Relaxed surfaces of MoCZr2NB (Cmcm)

Miller indices refer to the conventional cell with roughly a = 3.2 Å, b = 27.4 Å, c = 3.2 Å. A slab's termination, or an adsorbate's site, needn't be the most stable one. Unless it was free, the lattice is the bulk crystal's, which may come from another functional.

A (010) slab with H added as an adsorbate (B8C8HMo8N8Zr16), relaxed in r2SCAN with the first 24 atoms held:
49
Lattice="0 6.4932 0 -6.4585 -3.2466 0 0 0 26.2515" pbc="T T F"
N -4.037 0 6.272
N -0.807 0 6.272
N -4.037 3.247 6.272
N -0.807 3.247 6.272
Zr -5.651 -1.623 6.398
Zr -5.651 1.623 6.398
Zr -2.422 1.623 6.398
Zr -2.422 4.87 6.398
C -5.651 -1.623 8.516
C -5.651 1.623 8.516
C -2.422 1.623 8.516
C -2.422 4.87 8.516
Zr -4.037 0 8.654
Zr -0.807 0 8.654
Zr -4.037 3.247 8.654
Zr -0.807 3.247 8.654
Mo -5.651 -1.623 10.683
Mo -5.651 1.623 10.683
Mo -2.422 1.623 10.683
Mo -2.422 4.87 10.683
B -4.037 0 11.353
B -0.807 0 11.353
B -4.037 3.247 11.353
B -0.807 3.247 11.353
B -5.651 -0.001 12.407
B -2.422 -0.001 12.407
B -5.651 3.248 12.407
B -2.422 3.248 12.407
Mo -4.037 -1.623 13.053
Mo -4.037 1.623 13.068
Mo -0.808 1.623 13.066
Mo -0.807 4.87 13.066
Zr -5.641 -0.009 15.125
Zr -2.432 -0.009 15.125
Zr -5.641 3.256 15.125
Zr -2.432 3.256 15.125
C -4.037 -1.623 15.215
C -4.037 1.623 15.243
C -0.807 1.623 15.23
C -0.807 4.87 15.23
N -5.663 0.015 17.447
N -2.41 0.015 17.447
Zr -4.037 1.623 17.382
Zr -0.807 1.623 17.365
N -5.663 3.232 17.447
N -2.41 3.232 17.447
Zr -0.807 4.87 17.365
Zr -4.037 -1.623 17.534
H -4.037 -1.623 19.487

A (010) slab with H added as an adsorbate (B8C8HMo8N8Zr16), relaxed in r2SCAN with the first 24 atoms held:
49
Lattice="0 6.4932 0 -6.4585 -3.2466 0 0 0 26.2515" pbc="T T F"
N -4.037 0 6.272
N -0.807 0 6.272
N -4.037 3.247 6.272
N -0.807 3.247 6.272
Zr -5.651 -1.623 6.398
Zr -5.651 1.623 6.398
Zr -2.422 1.623 6.398
Zr -2.422 4.87 6.398
C -5.651 -1.623 8.516
C -5.651 1.623 8.516
C -2.422 1.623 8.516
C -2.422 4.87 8.516
Zr -4.037 0 8.654
Zr -0.807 0 8.654
Zr -4.037 3.247 8.654
Zr -0.807 3.247 8.654
Mo -5.651 -1.623 10.683
Mo -5.651 1.623 10.683
Mo -2.422 1.623 10.683
Mo -2.422 4.87 10.683
B -4.037 0 11.353
B -0.807 0 11.353
B -4.037 3.247 11.353
B -0.807 3.247 11.353
B -5.651 -0.002 12.403
B -2.422 0 12.409
B -5.651 3.249 12.403
B -2.422 3.247 12.409
Mo -4.043 -1.623 13.066
Mo -4.035 1.623 13.061
Mo -0.801 1.623 13.066
Mo -0.809 4.87 13.061
Zr -5.651 -0.002 15.116
Zr -2.422 0 15.125
Zr -5.651 3.249 15.116
Zr -2.422 3.247 15.125
C -4.031 1.623 15.217
C -0.813 4.87 15.217
C -4.031 -1.623 15.262
C -0.813 1.623 15.262
N -5.651 0.082 17.346
Zr -4.031 1.623 17.344
N -5.651 3.165 17.346
Zr -0.813 4.87 17.344
Zr -4.103 -1.623 17.472
N -2.422 0 17.499
Zr -0.741 1.623 17.472
N -2.422 3.247 17.499
H -5.651 -1.623 19.072
